Relaxed structures: Fm-3m BaSe(100) on I-4 Cu2ZnSnS4(100)

5 cells of BaSe(100) on 2 of Cu2ZnSnS4(100), with [031] along [001]; the film is strained by +3.3% and +3.0% in the plane and −0.9% along its normal. The learned potential PET-MAD placed the film on the substrate, for up to three pairs of terminations. DFT then relaxed up to 6 Å on each side of the interface, with the rest of the substrate held and the rest of the film rigid, and the same atoms of each slab alone.

The interface (30 Ba, 36 Cu, 72 S, 30 Se, 18 Sn and 18 Zn atoms), relaxed in r2SCAN+rVV10:
204
Lattice="0 10.7689 0 -10.7916 0 0 0 0 56" pbc="T T F"
S -8.949 4.797 6.542
S -3.553 4.797 6.542
S -7.422 6.274 6.646
S -2.027 6.274 6.646
Sn -8.668 8.341 7.756
Sn -3.272 8.341 7.756
Zn -5.405 5.524 7.932
Zn -0.009 5.524 7.932
Cu -8.528 3.329 8.132
Cu -3.132 3.329 8.132
Cu -10.445 10.395 8.522
Cu -5.049 10.395 8.522
S -9.293 1.409 9.065
S -3.897 1.409 9.065
S -6.723 4.079 9.217
S -1.327 4.079 9.217
S -6.783 9.297 9.23
S -1.387 9.297 9.23
S -9.54 6.74 9.441
S -4.144 6.74 9.441
Cu -8.086 5.37 10.535
Cu -2.69 5.37 10.535
Zn -8.018 10.751 10.528
Zn -2.622 10.751 10.528
Sn -10.755 2.68 10.62
Sn -5.36 2.68 10.62
Cu -5.447 8.118 10.683
Cu -0.051 8.118 10.683
S -6.726 6.667 11.887
S -1.33 6.667 11.887
S -9.498 9.521 11.897
S -4.102 9.521 11.897
S -6.78 1.289 12.013
S -1.385 1.289 12.013
S -9.333 4.083 11.996
S -3.938 4.083 11.996
Cu -5.396 0 13.293
Cu 0 0 13.293
Cu -8.094 2.692 13.293
Cu -2.698 2.692 13.293
Zn -5.396 5.385 13.293
Zn 0 5.385 13.293
Sn -8.094 8.077 13.293
Sn -2.698 8.077 13.293
S -9.399 1.3 14.563
S -4.003 1.3 14.563
S -6.823 4.085 14.598
S -1.428 4.085 14.598
S -9.486 6.684 14.72
S -4.091 6.684 14.72
S -6.666 9.469 14.685
S -1.27 9.469 14.685
Zn -8.094 0 15.99
Zn -2.698 0 15.99
Sn -5.396 2.692 15.99
Sn 0 2.692 15.99
Cu -8.094 5.385 15.99
Cu -2.698 5.385 15.99
Cu -5.396 8.077 15.99
Cu 0 8.077 15.99
S -6.701 6.684 17.261
S -1.305 6.684 17.261
S -9.521 9.469 17.296
S -4.125 9.469 17.296
S -6.789 1.3 17.418
S -1.393 1.3 17.418
S -9.364 4.085 17.383
S -3.968 4.085 17.383
Cu -5.396 0 18.688
Cu 0 0 18.688
Cu -8.094 2.692 18.688
Cu -2.698 2.692 18.688
Zn -5.396 5.385 18.688
Zn 0 5.385 18.688
Sn -8.094 8.077 18.688
Sn -2.698 8.077 18.688
S -9.399 1.3 19.959
S -4.003 1.3 19.959
S -6.823 4.085 19.993
S -1.428 4.085 19.993
S -9.486 6.684 20.116
S -4.091 6.684 20.116
S -6.666 9.469 20.081
S -1.27 9.469 20.081
Zn -8.094 0 21.386
Zn -2.698 0 21.386
Sn -5.396 2.692 21.386
Sn 0 2.692 21.386
Cu -8.094 5.385 21.386
Cu -2.698 5.385 21.386
Cu -5.396 8.077 21.386
Cu 0 8.077 21.386
S -6.701 6.684 22.657
S -1.305 6.684 22.657
S -9.521 9.469 22.691
S -4.125 9.469 22.691
S -6.789 1.3 22.814
S -1.393 1.3 22.814
S -9.364 4.085 22.779
S -3.968 4.085 22.779
Cu -5.396 0 24.084
Cu 0 0 24.084
Cu -8.094 2.692 24.084
Cu -2.698 2.692 24.084
Zn -5.396 5.385 24.084
Zn 0 5.385 24.084
Sn -8.094 8.077 24.084
Sn -2.698 8.077 24.084
S -4.036 1.337 25.334
S -9.429 1.338 25.354
S -6.827 4.077 25.421
S -1.416 4.068 25.405
S -9.5 6.703 25.491
S -4.132 6.71 25.505
S -6.693 9.508 25.483
S -1.312 9.546 25.477
Cu -10.761 8.166 26.739
Zn -8.174 0.022 26.783
Zn -2.772 0.082 26.8
Sn -10.758 2.731 26.84
Sn -5.399 2.682 26.826
Cu -8.133 5.401 26.768
Cu -2.75 5.37 26.755
Cu -5.428 8.11 26.832
S -1.347 6.762 27.851
S -6.824 6.76 28.03
S -9.47 9.456 28.091
S -4.069 9.466 28.07
S -3.989 4.119 28.198
S -6.873 1.338 28.327
S -9.332 4.138 28.258
S -1.505 1.496 28.357
Cu -0.468 10.405 28.908
Cu -5.906 10.233 28.989
Zn -5.272 5.728 29.302
Zn -10.702 5.777 29.275
Cu -7.636 3.191 29.376
Cu -2.23 3.455 29.401
Sn -2.231 8.475 29.484
Sn -7.728 8.451 29.685
S -3.669 6.766 30.467
S -9.533 7.064 30.704
S -6.649 4.457 30.878
S -0.918 4.302 30.964
Se -5.574 3.562 32.725
Ba -6.735 0.328 32.831
Ba -8.999 4.752 32.832
Ba -0.152 9.032 32.787
Ba -2.248 2.256 32.901
Se -1.466 5.535 32.862
Se -9.872 1.373 32.953
Se -3.486 10.065 32.991
Ba -4.779 7.016 33.118
Se -7.724 8.121 33.239
Se -6.695 0.502 36.18
Ba -9.928 1.481 36.168
Se -2.438 2.59 36.161
Ba -5.675 3.667 36.236
Se -8.885 4.737 36.181
Ba -1.323 5.767 36.234
Se -0.282 8.981 36.161
Ba -3.483 10.112 36.202
Se -4.513 6.83 36.3
Ba -7.851 8 36.295
Ba -6.724 0.426 39.489
Se -9.961 1.503 39.489
Ba -2.407 2.58 39.489
Se -5.644 3.657 39.489
Ba -8.882 4.734 39.489
Se -1.328 5.811 39.489
Ba -4.565 6.887 39.489
Se -7.803 7.964 39.489
Ba -0.249 9.041 39.489
Se -3.486 10.118 39.489
Se -6.724 0.426 42.763
Ba -9.961 1.503 42.763
Se -2.407 2.58 42.763
Ba -5.644 3.657 42.763
Se -8.882 4.734 42.763
Ba -1.328 5.811 42.763
Se -4.565 6.887 42.763
Ba -7.803 7.964 42.763
Se -0.249 9.041 42.763
Ba -3.486 10.118 42.763
Se -9.963 1.5 46.048
Se -5.647 3.654 46.048
Se -1.33 5.808 46.048
Se -7.805 7.962 46.048
Se -3.488 10.115 46.048
Ba -6.718 0.426 46.055
Ba -2.401 2.58 46.055
Ba -8.877 4.734 46.055
Ba -4.56 6.888 46.055
Ba -0.243 9.041 46.055
Ba -9.96 1.496 49.241
Ba -5.643 3.65 49.241
Ba -1.326 5.803 49.241
Ba -7.801 7.957 49.241
Ba -3.485 10.111 49.241
Se -6.723 0.42 49.27
Se -2.407 2.574 49.27
Se -8.882 4.727 49.27
Se -4.565 6.881 49.27
Se -0.248 9.035 49.27

The strained slab of Fm-3m BaSe(100) alone (30 Ba and 30 Se atoms), relaxed in r2SCAN+rVV10:
60
Lattice="0 10.7689 0 -10.7916 0 0 0 0 30.24" pbc="T T F"
Ba -6.746 0.713 7.006
Se -9.981 1.795 6.972
Ba -2.429 2.868 7.005
Se -5.665 3.948 6.974
Ba -8.901 5.02 7.006
Se -1.343 6.101 6.97
Ba -4.59 7.18 7.003
Se -7.821 8.257 6.971
Ba -0.269 9.324 7.005
Se -3.507 10.406 6.971
Se -6.747 0.719 10.203
Ba -9.982 1.794 10.193
Se -2.43 2.873 10.201
Ba -5.666 3.95 10.192
Se -8.904 5.027 10.202
Ba -1.349 6.102 10.192
Se -4.588 7.182 10.201
Ba -7.822 8.256 10.194
Se -0.271 9.334 10.202
Ba -3.506 10.412 10.194
Ba -6.745 0.722 13.488
Se -9.983 1.798 13.488
Ba -2.429 2.875 13.488
Se -5.666 3.952 13.488
Ba -8.904 5.029 13.488
Se -1.349 6.106 13.488
Ba -4.587 7.183 13.488
Se -7.824 8.26 13.488
Ba -0.27 9.337 13.488
Se -3.508 10.414 13.488
Se -6.745 0.722 16.763
Ba -9.983 1.798 16.763
Se -2.429 2.875 16.763
Ba -5.666 3.952 16.763
Se -8.904 5.029 16.763
Ba -1.349 6.106 16.763
Se -4.587 7.183 16.763
Ba -7.824 8.26 16.763
Se -0.27 9.337 16.763
Ba -3.508 10.414 16.763
Se -9.985 1.796 20.047
Se -5.669 3.949 20.047
Se -1.352 6.103 20.047
Se -7.827 8.257 20.047
Se -3.51 10.411 20.047
Ba -6.74 0.722 20.054
Ba -2.423 2.875 20.054
Ba -8.898 5.029 20.054
Ba -4.582 7.183 20.054
Ba -0.265 9.337 20.054
Ba -9.981 1.791 23.24
Ba -5.665 3.945 23.24
Ba -1.348 6.099 23.24
Ba -7.823 8.253 23.24
Ba -3.506 10.406 23.24
Se -6.745 0.715 23.27
Se -2.428 2.869 23.27
Se -8.903 5.023 23.27
Se -4.587 7.176 23.27
Se -0.27 9.33 23.27

The interface (30 Ba, 36 Cu, 72 S, 30 Se, 18 Sn and 18 Zn atoms), relaxed in r2SCAN+rVV10:
204
Lattice="0 10.7689 0 -10.7916 0 0 0 0 57.6" pbc="T T F"
S -9.363 9.623 6.828
S -3.967 9.623 6.828
S -6.854 6.584 6.893
S -1.458 6.584 6.893
Sn -8.13 8.156 8.142
Sn -2.735 8.156 8.142
Cu -10.537 10.191 8.534
Cu -5.141 10.191 8.534
Zn -5.644 5.97 8.592
Zn -0.248 5.97 8.592
Cu -8.105 2.675 9.36
Cu -2.709 2.675 9.36
S -9.551 1.166 9.686
S -4.156 1.166 9.686
S -6.653 4.163 9.738
S -1.258 4.163 9.738
S -9.369 6.748 9.836
S -3.973 6.748 9.836
S -6.733 9.38 9.816
S -1.338 9.38 9.816
Cu -8.063 5.372 11.113
Cu -2.667 5.372 11.113
Cu -10.773 8.05 11.097
Cu -5.377 8.05 11.097
Zn -8.083 10.719 11.111
Zn -2.687 10.719 11.111
Sn -10.763 2.676 11.201
Sn -5.367 2.676 11.201
S -6.69 6.687 12.413
S -1.294 6.687 12.413
S -9.329 4.11 12.547
S -3.933 4.11 12.547
S -9.53 9.462 12.451
S -4.134 9.462 12.451
S -6.816 1.28 12.575
S -1.42 1.28 12.575
Cu -5.396 0 13.839
Cu 0 0 13.839
Cu -8.094 2.692 13.839
Cu -2.698 2.692 13.839
Zn -5.396 5.385 13.839
Zn 0 5.385 13.839
Sn -8.094 8.077 13.839
Sn -2.698 8.077 13.839
S -9.399 1.3 15.11
S -4.003 1.3 15.11
S -6.823 4.085 15.144
S -1.428 4.085 15.144
S -6.666 9.469 15.232
S -1.27 9.469 15.232
S -9.486 6.684 15.267
S -4.091 6.684 15.267
Zn -8.094 0 16.537
Zn -2.698 0 16.537
Sn -5.396 2.692 16.537
Sn 0 2.692 16.537
Cu -8.094 5.385 16.537
Cu -2.698 5.385 16.537
Cu -5.396 8.077 16.537
Cu 0 8.077 16.537
S -6.701 6.684 17.807
S -1.305 6.684 17.807
S -9.521 9.469 17.842
S -4.125 9.469 17.842
S -9.364 4.085 17.93
S -3.968 4.085 17.93
S -6.789 1.3 17.964
S -1.393 1.3 17.964
Cu -5.396 0 19.235
Cu 0 0 19.235
Cu -8.094 2.692 19.235
Cu -2.698 2.692 19.235
Zn -5.396 5.385 19.235
Zn 0 5.385 19.235
Sn -8.094 8.077 19.235
Sn -2.698 8.077 19.235
S -9.399 1.3 20.505
S -4.003 1.3 20.505
S -6.823 4.085 20.54
S -1.428 4.085 20.54
S -6.666 9.469 20.628
S -1.27 9.469 20.628
S -9.486 6.684 20.662
S -4.091 6.684 20.662
Zn -8.094 0 21.933
Zn -2.698 0 21.933
Sn -5.396 2.692 21.933
Sn 0 2.692 21.933
Cu -8.094 5.385 21.933
Cu -2.698 5.385 21.933
Cu -5.396 8.077 21.933
Cu 0 8.077 21.933
S -6.701 6.684 23.203
S -1.305 6.684 23.203
S -9.521 9.469 23.238
S -4.125 9.469 23.238
S -9.364 4.085 23.326
S -3.968 4.085 23.326
S -6.789 1.3 23.36
S -1.393 1.3 23.36
Cu -5.396 0 24.631
Cu 0 0 24.631
Cu -8.094 2.692 24.631
Cu -2.698 2.692 24.631
Zn -5.396 5.385 24.631
Zn 0 5.385 24.631
Sn -8.094 8.077 24.631
Sn -2.698 8.077 24.631
S -9.359 1.267 25.898
S -3.956 1.269 25.908
S -6.864 4.121 25.918
S -1.475 4.119 25.934
S -6.629 9.453 26.02
S -1.26 9.455 26.031
S -9.519 6.69 26.059
S -4.101 6.693 26.066
Sn -5.422 2.681 27.244
Sn -0.051 2.646 27.251
Cu -8.153 5.357 27.348
Cu -2.746 5.37 27.372
Cu -0.074 8.013 27.399
Cu -5.378 8.082 27.407
Zn -8.067 10.716 27.357
Zn -2.689 10.715 27.387
S -6.827 6.763 28.578
S -9.441 9.346 28.591
S -9.551 4.133 28.71
S -1.469 6.74 28.706
S -3.995 9.369 28.719
S -6.618 1.192 28.779
S -1.252 1.173 28.84
S -4.143 4.155 28.755
Cu -8.079 2.68 29.14
Cu -2.683 2.692 29.214
Zn -5.187 5.941 29.837
Zn -10.57 5.913 29.869
Cu -5.614 10.202 29.893
Cu -0.176 10.26 29.873
Sn -8.054 8.154 30.278
Sn -2.633 8.166 30.466
S -9.158 6.394 31.472
S -7.045 9.901 31.48
S -4.219 6.779 31.619
S -1.069 9.454 31.68
Se -4.976 1.704 34.346
Se -0.639 3.89 34.31
Ba -1.752 0.631 34.405
Ba -8.202 2.789 34.43
Ba -3.868 4.929 34.443
Se -7.07 5.991 34.426
Ba -10.413 7.181 34.419
Se -9.342 10.365 34.437
Se -2.824 8.164 34.546
Ba -6 9.186 34.45
Ba -4.968 1.707 37.637
Se -8.207 2.794 37.64
Ba -0.647 3.875 37.625
Se -1.738 0.653 37.65
Se -3.878 4.931 37.665
Ba -7.125 6.023 37.658
Se -10.356 7.097 37.663
Ba -2.808 8.178 37.708
Se -6.058 9.256 37.681
Ba -9.292 10.332 37.662
Ba -1.73 0.639 40.941
Se -4.968 1.716 40.941
Ba -8.205 2.792 40.941
Se -0.651 3.869 40.941
Ba -3.889 4.946 40.941
Se -7.126 6.023 40.941
Ba -10.363 7.1 40.941
Se -2.809 8.177 40.941
Ba -6.047 9.254 40.941
Se -9.284 10.331 40.941
Se -1.73 0.639 44.216
Ba -4.968 1.716 44.216
Se -8.205 2.792 44.216
Ba -0.651 3.869 44.216
Se -3.889 4.946 44.216
Ba -7.126 6.023 44.216
Se -10.363 7.1 44.216
Ba -2.809 8.177 44.216
Se -6.047 9.254 44.216
Ba -9.284 10.331 44.216
Ba -1.725 0.639 47.508
Se -4.97 1.713 47.5
Ba -8.2 2.793 47.508
Se -0.653 3.867 47.5
Ba -3.883 4.946 47.508
Se -7.128 6.02 47.5
Ba -10.358 7.1 47.508
Se -2.812 8.174 47.5
Ba -6.041 9.254 47.508
Se -9.287 10.328 47.5
Se -1.73 0.632 50.723
Ba -4.966 1.708 50.694
Se -8.205 2.786 50.723
Ba -0.65 3.862 50.694
Se -3.888 4.94 50.723
Ba -7.125 6.016 50.694
Se -10.363 7.094 50.723
Ba -2.808 8.17 50.694
Se -6.046 9.248 50.723
Ba -9.283 10.324 50.694
